Relaxed surfaces of Mg5Zn11O16H15F15 (P1)

Miller indices refer to the conventional cell with roughly a = 9.1 Å, b = 10.2 Å, c = 9.1 Å, alpha = 56.0°, beta = 60.2°, gamma = 90.0°. A slab's termination, or an adsorbate's site, needn't be the most stable one. Unless it was free, the lattice is the bulk crystal's, which may come from another functional.

A (021) slab (30 F, 30 H, 10 Mg, 32 O and 22 Zn atoms), relaxed in r2SCAN with the first 60 atoms held:
124
Lattice="9.0761 0 0 0.0169 12.2388 0 0 0 23.7045" pbc="T T F"
F 9.028 2.271 9.729
F 9.019 8.419 9.725
O 8.928 5.367 9.826
O 9.008 11.482 9.825
O 4.399 5.369 9.935
O 4.38 11.472 9.921
Zn 3.293 0.849 10.337
H 0.608 5.404 10.441
Zn 7.738 6.876 10.442
Mg 7.912 0.692 10.476
H 5.163 5.419 10.547
Zn 3.162 6.873 10.517
H 5.16 11.527 10.512
H 1.396 2.283 10.588
H 5.992 2.325 10.631
Zn 7.897 3.823 10.64
H 1.393 8.518 10.629
H 5.983 8.475 10.61
Zn 3.468 9.823 10.57
Mg 8.013 10.015 10.555
Zn 3.355 3.823 10.684
O 2.17 2.247 11.192
O 6.742 2.289 11.247
O 6.741 8.427 11.219
O 2.156 8.483 11.242
F 2.067 5.327 11.387
F 6.614 5.345 11.442
F 6.643 11.456 11.406
F 4.328 0.645 12.263
F 8.843 0.799 12.295
F 4.38 6.829 12.286
F 8.966 6.952 12.271
O 4.421 3.753 12.408
O 8.996 3.829 12.42
O 4.401 9.898 12.382
O 8.943 9.942 12.416
Zn 1.108 2.274 12.971
Zn 5.64 2.298 12.988
H 3.684 3.743 13.045
H 8.208 3.78 12.996
Mg 1.08 8.409 13.035
Zn 5.628 8.39 12.958
H 3.634 9.826 12.982
H 8.145 9.875 12.972
H 2.875 0.579 13.139
H 7.475 6.878 13.114
Mg 5.509 11.458 13.138
H 7.429 0.776 13.244
Zn 0.963 5.349 13.226
Mg 5.463 5.35 13.33
H 2.913 6.728 13.291
Zn 0.759 11.457 13.272
O 2.076 0.635 13.699
O 6.735 6.92 13.748
O 6.64 0.774 13.819
O 2.113 6.848 13.836
F 6.777 3.865 13.913
F 2.166 9.896 13.868
F 6.683 10.018 13.929
F 2.167 3.756 13.973
H 9.034 3.643 6.288
H 9.063 9.81 6.348
H 4.387 3.991 6.364
H 4.338 10.012 6.528
O 0.623 3.732 6.971
O 5.09 3.902 7.006
O 0.688 9.871 6.997
O 5.162 10.009 7.019
F 0.013 0.615 7.236
F 4.56 0.875 7.263
F 9.048 6.726 7.266
F 4.431 6.953 7.258
H 3.083 0.807 7.949
Zn 1.038 2.178 7.967
H 7.541 6.784 7.984
Zn 1.069 8.334 8.003
Zn 5.627 8.425 7.999
H 7.592 0.622 8.1
Mg 5.624 2.333 8.052
Mg 0.972 5.278 8.14
H 3.037 6.908 8.08
Zn 5.409 5.384 8.173
Zn 5.566 11.509 8.171
Mg 0.982 11.401 8.276
O 2.302 0.789 8.55
O 6.779 0.756 8.634
O 2.22 6.875 8.633
O 6.743 6.865 8.556
F 6.733 3.773 8.913
F 2.32 9.988 8.918
F 2.178 3.917 8.967
F 6.706 9.915 9.008
F 4.546 2.316 9.708
F 4.526 8.318 9.745
F 4.439 2.279 14.71
F 4.465 8.352 14.696
F 9.059 8.462 14.735
F 9.054 2.196 14.763
O 4.523 5.334 15.028
O 4.412 11.459 15.006
O 8.934 11.479 15.146
O 8.859 5.367 15.297
Zn 7.792 7.02 15.373
Zn 3.131 0.754 15.476
Zn 7.964 3.686 15.513
Mg 3.341 6.787 15.509
Zn 7.609 0.741 15.559
Mg 3.38 3.873 15.553
Zn 3.292 9.914 15.595
H 5.179 11.491 15.62
Zn 7.763 9.972 15.656
H 0.679 11.489 15.707
H 0.645 5.391 15.804
F 2.158 5.327 16.323
F 2.116 11.434 16.363
F 6.629 11.46 16.459
O 2.852 2.266 16.622
O 7.251 2.336 16.634
O 7.268 8.377 16.622
O 2.933 8.38 16.662
H 6.326 2.422 16.882
H 6.346 8.37 16.895
H 2.174 2.185 17.293
H 2.266 8.469 17.343

A (021) slab (30 F, 30 H, 10 Mg, 32 O and 22 Zn atoms), relaxed in r2SCAN with the first 59 atoms held:
124
Lattice="9.0761 0 0 0.0169 12.2388 0 0 0 23.7341" pbc="T T F"
F 8.954 0.714 9.785
F 4.464 0.837 9.769
F 8.92 6.769 9.761
F 4.358 6.923 9.793
O 4.442 3.827 9.915
O 8.976 3.783 9.88
O 9.012 9.877 9.906
O 4.511 9.953 9.918
Zn 1.126 2.275 10.456
Mg 5.654 2.295 10.534
H 8.209 3.711 10.481
H 3.643 3.76 10.47
Zn 1.155 8.422 10.486
Zn 5.7 8.398 10.469
H 3.723 9.904 10.494
H 8.275 9.867 10.543
H 2.974 0.764 10.613
Mg 1.008 5.343 10.636
H 7.467 6.703 10.637
H 2.944 6.899 10.742
Zn 5.554 11.473 10.724
H 7.487 0.613 10.79
Zn 5.334 5.343 10.771
Mg 0.978 11.474 10.829
O 2.234 0.805 11.246
O 6.667 6.759 11.197
O 6.687 0.733 11.334
O 2.155 6.898 11.317
F 6.741 3.781 11.367
F 2.181 3.903 11.428
F 2.293 9.989 11.411
F 6.758 9.88 11.472
F 4.542 2.319 12.263
F 9.028 2.271 12.33
F 4.521 8.338 12.294
F 9.019 8.419 12.326
O 8.928 5.367 12.426
O 9.008 11.482 12.426
O 4.399 5.369 12.536
O 4.38 11.472 12.521
Zn 3.293 0.849 12.938
H 0.608 5.404 13.042
Zn 7.738 6.876 13.043
Mg 7.912 0.692 13.077
H 5.163 5.419 13.147
Zn 3.162 6.873 13.117
H 5.16 11.527 13.113
H 1.396 2.283 13.189
H 5.992 2.325 13.232
Zn 7.897 3.823 13.241
H 1.393 8.518 13.23
H 5.983 8.475 13.211
Zn 3.468 9.823 13.171
Mg 8.013 10.015 13.156
Zn 3.355 3.823 13.285
O 2.17 2.247 13.793
O 6.742 2.289 13.847
O 6.741 8.427 13.82
O 2.156 8.483 13.843
H 4.377 11.48 6.454
H 9.091 11.489 6.513
H 5.085 5.362 7.029
O 3.619 11.469 7.042
O 8.295 11.461 7.048
O 4.122 5.367 7.153
F 4.38 2.3 7.336
F 8.915 2.323 7.306
F 8.929 8.322 7.295
F 4.385 8.417 7.345
O 6.969 5.32 7.787
Zn 7.754 6.928 7.988
Zn 7.807 0.749 8.107
Zn 3.239 0.781 8.091
H 5.856 2.247 8.09
H 1.298 2.331 8.059
Mg 3.457 3.848 8.131
Mg 3.392 6.882 8.081
H 1.325 8.424 8.085
H 5.859 8.526 8.057
Zn 7.854 3.776 8.16
Zn 3.364 9.957 8.222
Zn 7.966 9.955 8.21
O 2.111 2.324 8.618
O 6.651 8.498 8.643
O 6.633 2.215 8.693
O 2.126 8.404 8.653
F 2.199 5.347 8.936
F 6.673 11.446 8.997
F 2.144 11.465 9.11
F 2.054 5.315 13.99
F 6.609 5.35 14.006
F 6.666 11.469 13.957
F 4.29 0.647 14.778
F 4.352 6.805 14.835
F 8.962 6.957 14.788
F 8.782 0.826 14.884
O 4.363 9.924 15.046
O 4.364 3.802 15.115
O 8.92 3.821 15.142
O 8.827 9.914 15.129
Zn 1.128 2.274 15.526
Zn 5.678 8.468 15.526
Zn 5.692 2.371 15.552
Mg 1.07 8.385 15.553
H 3.558 9.864 15.609
Zn 0.778 11.445 15.62
Mg 5.561 11.535 15.57
H 3.578 3.737 15.705
H 8.12 3.811 15.715
Zn 0.986 5.321 15.733
Mg 5.557 5.418 15.657
H 8 9.942 15.664
F 2.065 9.917 16.303
F 6.589 10.112 16.441
O 1.612 0.647 16.493
F 2.124 3.764 16.476
F 6.636 3.983 16.455
H 2.531 0.539 16.748
O 5.933 0.863 16.694
O 1.467 6.858 16.741
O 6.027 7.004 16.711
H 6.736 7.113 17.345
H 6.608 0.948 17.368
H 2.169 6.759 17.383

A (1-10) slab (30 F, 30 H, 10 Mg, 32 O and 22 Zn atoms), relaxed in r2SCAN with the first 48 atoms held:
124
Lattice="9.1484 0 0 0.9596 9.0956 0 0 0 27.5677" pbc="T T F"
O 7.194 1.407 11.689
F 4.991 3.605 11.719
O 3.089 5.91 11.685
F 0.974 8.135 11.735
Mg 0.141 1.142 11.859
Zn 5.755 0.02 12.028
Mg 5.098 5.619 12.015
Zn 8.565 6.677 11.991
Zn 3.543 2.03 12.214
Zn 7.145 3.318 12.222
Zn 1.569 4.645 12.182
Zn 3.006 7.862 12.226
O 7.082 5.31 12.425
F 5.155 7.605 12.375
O 2.049 0.746 12.537
F 9.269 3.119 12.463
O 2.758 3.494 13.294
O 7.844 8.05 13.305
H 7.151 5.368 13.397
H 2.032 0.785 13.511
H 3.509 4.094 13.488
H 8.595 8.656 13.475
F 4.764 1.148 13.596
F 9.754 5.773 13.553
F 8.799 0.705 13.972
H 6.022 2.269 14.044
F 4.689 5.25 14.011
H 1.928 6.777 14.045
H 9.404 3.353 14.142
H 5.245 7.875 14.105
O 6.711 2.937 14.2
O 2.608 7.452 14.211
O 0.355 3.375 15.115
F 7.333 5.499 15.085
O 5.372 7.899 15.071
F 2.344 0.964 15.187
Zn 7.302 7.595 15.173
Zn 2.334 3.11 15.363
Zn 7.966 2.001 15.466
Zn 1.629 8.656 15.475
Mg 4.331 0.789 15.573
Mg 5.789 4.254 15.589
Zn 9.356 5.332 15.644
Mg 3.925 6.499 15.603
F 6.324 0.58 15.837
O 4.241 2.808 15.822
F 2.278 5.2 15.774
O 9.142 7.344 15.891
H 3.202 7.86 6.559
H 6.838 3.432 6.658
H 0.911 3.776 7.234
F 5.322 6.051 7.216
H 5.878 8.348 7.274
O 2.861 7.705 7.441
F 9.042 1.112 7.462
O 6.911 3.369 7.611
F 2.778 1.202 8.033
O 6.209 8.711 8.1
O 0.765 3.901 8.177
F 8.057 6.171 8.242
Zn 6.389 4.956 8.467
Mg 1.182 0.121 8.556
Zn 4.121 6.824 8.585
Mg 8.382 2.475 8.682
Zn 7.98 8.279 8.665
Zn 4.738 1.363 8.826
Mg 0.775 5.846 8.827
O 9.81 7.887 9.11
F 6.873 1.211 9.207
Zn 2.096 2.763 9.195
O 4.002 3.133 9.174
F 2.644 5.609 9.201
O 5.464 5.99 9.92
O 0.722 1.667 9.982
H 4.386 3.501 9.983
F 7.603 3.719 10.138
H 6.113 6.701 10.073
H 9.875 7.991 10.075
F 3.389 8.266 10.102
H 3.68 0.172 10.647
H 8.788 4.697 10.626
F 7.427 7.749 10.622
H 7.069 1.439 10.715
H 2.96 5.897 10.709
O 4.371 0.848 10.834
O 9.499 5.366 10.785
O 9.108 0.942 16.75
H 4.216 2.969 16.78
O 5.031 5.509 16.821
H 0.703 1.569 16.898
F 6.963 3.207 16.911
H 9.161 7.44 16.864
F 2.888 7.718 16.912
H 8.244 4.215 17.444
H 4.149 8.792 17.426
F 1.845 2.682 17.461
O 3.891 0.339 17.634
H 6.416 0.723 17.598
H 2.434 5.281 17.614
O 8.896 4.904 17.668
F 9.47 7.666 18.508
O 6.575 0.803 18.56
F 4.483 3.133 18.588
Mg 4.623 5.197 18.614
O 2.517 5.375 18.583
Mg 8.621 0.565 18.658
Zn 6.508 2.748 18.84
Zn 2.993 1.649 18.917
Zn 2.429 7.298 18.864
Zn 1.033 3.999 19.103
Zn 8.025 5.941 19.098
F 8.522 2.44 19.237
Zn 5.899 8.614 19.172
O 1.291 0.054 19.412
F 4.429 7.037 19.381
O 6.419 4.59 19.531
O 7.078 7.337 19.989
O 1.982 2.714 20.186
H 1.532 0.28 20.317
F 4.153 0.817 20.359
F 9.328 5.273 20.381
H 6.486 4.647 20.49
H 7.716 7.794 20.543
H 2.527 3.066 20.893

A (111) slab (30 F, 30 H, 10 Mg, 32 O and 22 Zn atoms), relaxed in r2SCAN with the first 47 atoms held:
124
Lattice="9.1845 0 0 1.0444 9.1393 0 0 0 27.4976" pbc="T T F"
O 7.86 3.987 11.635
F 0.886 1.832 11.685
O 3.907 8.506 11.651
Zn 5.895 4.108 11.9
Zn 1.931 8.9 11.916
Mg 4.346 0.788 12.049
Zn 9.395 5.321 12.033
Zn 7.711 7.913 11.965
Zn 2.472 3.218 12.092
Zn 8.037 2.033 12.175
Zn 3.773 6.588 12.177
O 8.13 0.044 12.45
F 5.877 2.12 12.377
O 4.055 4.631 12.419
F 1.772 6.793 12.375
O 8.227 6.473 13.241
O 3.236 1.889 13.354
H 4.032 4.535 13.395
F 6.302 8.746 13.412
H 9.167 9.107 13.427
F 1.227 4.239 13.489
H 7.48 5.882 13.462
H 2.456 1.352 13.585
H 5.032 7.706 13.912
F 1.234 0.126 14.005
H 9.132 3.114 13.997
F 6.313 4.752 13.957
H 5.697 1.949 14.102
O 8.417 2.463 14.119
H 1.644 6.494 14.076
O 4.364 7.013 14.082
O 1.573 6.493 15.047
O 5.641 1.947 15.073
F 3.742 4.369 15.096
F 8.893 8.959 15.104
Zn 8.797 6.821 15.271
Mg 3.567 2.237 15.43
Zn 7.163 3.293 15.416
Mg 5.271 5.73 15.41
Zn 3.069 7.877 15.38
Mg 0.29 1.264 15.51
Mg 1.628 4.413 15.548
Zn 6.795 9.127 15.525
F 8.788 4.746 15.743
O 6.857 7.113 15.746
F 3.647 0.191 15.759
O 1.704 2.515 15.799
H 7.838 2.26 6.563
H 3.72 6.818 6.609
H 5.097 1.535 7.213
F 5.603 4.138 7.249
H 1.328 5.965 7.34
F 1.732 8.905 7.324
O 7.655 1.912 7.433
O 3.396 6.381 7.398
O 4.859 1.293 8.114
O 0.745 5.807 8.093
Mg 8.661 0.646 8.531
Zn 6.545 3.001 8.51
F 3.116 3.811 8.484
Mg 4.738 5.359 8.51
F 8.233 8.37 8.467
Zn 2.552 7.608 8.559
Zn 3.076 1.786 8.672
Mg 8.072 6.318 8.696
O 6.198 6.616 8.732
Zn 1.09 4.064 8.837
Mg 6.195 8.505 8.82
O 1.137 2.068 8.958
F 8.138 4.311 9.121
F 4.174 8.828 9.096
H 1.054 1.967 9.924
H 4.69 3.299 10.049
O 5.479 3.856 9.97
O 1.452 8.456 9.982
F 7.649 1.553 10.128
H 9.928 7.811 10.138
F 3.526 6.141 10.169
H 6.33 0.554 10.518
H 7.924 4.013 10.646
H 2.254 5.122 10.592
F 8.647 6.663 10.612
F 3.556 2.039 10.705
H 3.971 8.501 10.67
O 1.558 4.461 10.818
O 6.681 9.034 10.752
O 6.061 4.356 16.716
H 6.882 7.036 16.713
F 4.177 6.621 16.808
O 1.976 8.87 16.754
F 8.173 2.059 16.923
H 5.332 3.71 16.866
H 1.23 8.261 16.934
H 2.777 5.678 17.201
H 6.916 1.021 17.364
F 4.216 2.657 17.366
H 4.67 9.053 17.385
H 8.654 4.703 17.495
O 2.101 5.05 17.498
F 9.228 7.169 17.483
O 6.203 0.395 17.588
O 4.544 8.99 18.362
Zn 1.603 0.227 18.512
O 8.539 4.609 18.469
F 6.539 6.805 18.519
Zn 6.519 4.731 18.584
Zn 4.501 7.052 18.739
Zn 8.6 2.709 18.771
Zn 2.998 3.881 18.754
Zn 4.909 1.333 18.94
Zn 7.908 8.256 18.915
Mg 0.95 6.059 18.959
F 2.566 7.361 19.19
F 6.642 2.816 19.302
O 4.684 5.166 19.35
O 0.336 1.244 19.522
O 3.446 2.332 19.771
H 8.985 0.652 20.066
F 1.725 4.707 20.111
O 9.15 7.422 20.069
F 5.754 0.121 20.246
H 4.601 5.051 20.303
H 3.254 2.36 20.71
H 8.864 7.389 20.982

A (100) slab (30 F, 30 H, 10 Mg, 32 O and 22 Zn atoms), relaxed in r2SCAN with the first 55 atoms held:
124
Lattice="9.1461 0 0 3.4906 8.4953 0 0 0 28.7442" pbc="T T F"
F 5.115 5.514 11.787
F 3.911 0.621 11.886
Zn 9.234 3.186 11.916
F 10.255 4.929 11.872
Zn 6.316 7.288 11.907
H 1.513 1.239 12.07
H 7.812 5.458 12.149
O 11.753 7.265 12.649
O 1.506 1.964 12.725
Zn 3.439 2.57 12.817
O 5.407 2.941 12.839
O 7.844 6.179 12.807
Zn 9.775 6.814 12.841
H 5.091 0.389 13.06
H 2.246 4.6 13.136
H 11.87 8.024 13.254
H 5.444 3.734 13.404
O 8.215 3.299 13.625
Zn 4.083 6.042 13.594
O 5.334 7.626 13.647
O 5.831 0.165 13.666
Zn 6.841 1.875 13.729
O 2.989 4.371 13.721
H 8.89 3.046 14.289
H 6.023 7.353 14.282
F 8.559 0.716 14.455
Mg 1.427 1.016 14.549
F 3.408 1.395 14.641
F 5.655 4.904 14.639
Zn 7.788 5.186 14.556
F 9.861 5.68 14.582
F 10.164 2.837 15.446
F 7.317 7.094 15.416
F 3.279 6.382 15.535
Zn 5.074 0.285 15.551
F 6.092 2.202 15.603
H 3.686 2.746 15.724
Mg 2.18 4.645 15.683
H 10.096 6.967 15.786
O 1.328 0.146 16.401
O 3.723 3.446 16.401
O 7.688 4.401 16.376
O 10.095 7.74 16.379
Mg 5.689 4.022 16.469
Zn 11.991 8.317 16.498
H 7.339 1.884 16.779
H 4.428 6.077 16.767
H 7.857 5.176 16.944
H 1.393 0.889 17.032
Zn 6.334 7.498 17.209
O 4.133 0.571 17.304
Mg 9.289 3.385 17.349
O 10.424 4.933 17.35
O 8.075 1.642 17.365
O 5.168 5.841 17.364
F 8.036 6.024 7.128
F 1.721 1.712 7.263
F 5.351 2.438 7.31
F 11.611 6.718 7.36
Mg 9.724 6.648 7.61
Zn 3.499 2.244 7.664
F 2.996 4.134 8.082
F 9.319 8.405 8.236
H 5.587 3.977 8.31
F 5.082 7.566 8.336
H 11.89 8.227 8.322
F 7.921 3.278 8.364
Zn 4.095 5.896 8.367
Mg 6.832 1.697 8.553
O 5.61 4.711 8.949
Zn 7.551 5.236 8.948
O 8.419 0.428 9.003
Mg 1.279 0.91 9.04
O 9.551 5.555 9.245
O 3.249 1.288 9.347
H 9.138 2.991 9.459
H 6.413 7.292 9.462
Zn 1.909 4.379 9.868
H 3.34 2.003 10.001
H 9.545 6.183 9.987
Mg 4.859 0.29 10.102
O 9.886 2.745 10.054
O 3.115 6.015 10.099
O 7.131 7.027 10.066
O 5.974 1.863 10.221
Zn 11.819 7.853 10.687
H 3.79 5.752 10.754
F 3.51 3.437 10.921
Mg 5.636 3.62 10.868
F 9.751 7.6 10.931
F 4.675 8.47 10.951
F 7.566 4.189 11.095
H 4.826 0.281 17.927
Zn 3.785 2.379 18.021
F 1.612 2.237 18.117
Mg 10.048 6.782 18.136
F 5.716 3.029 18.246
F 7.979 6.527 18.193
F 11.984 7.219 18.387
F 6.086 0.088 19.028
F 8.473 3.727 19.139
Zn 7.438 1.935 19.226
Zn 10.819 4.415 19.281
Zn 4.757 6.024 19.251
F 5.562 7.894 19.295
H 12.217 8.451 19.654
O 3.549 1.772 19.928
O 3.504 4.727 19.897
Zn 1.502 1.32 19.983
O 9.836 5.997 20.051
O 8.824 0.78 20.161
Zn 7.903 6.027 20.188
H 3.547 2.626 20.387
H 6.162 4.38 20.469
O 6.19 5.347 20.478
Zn 5.081 0.753 20.647
O 1.451 3.124 20.816
H 10.271 6.475 20.761
O 6.352 2.164 20.912
H 3.492 4.682 20.858
H 9.706 3.282 21.141
O 7.995 7.626 21.421
H 6.987 1.943 21.601
H 7.144 7.711 21.861
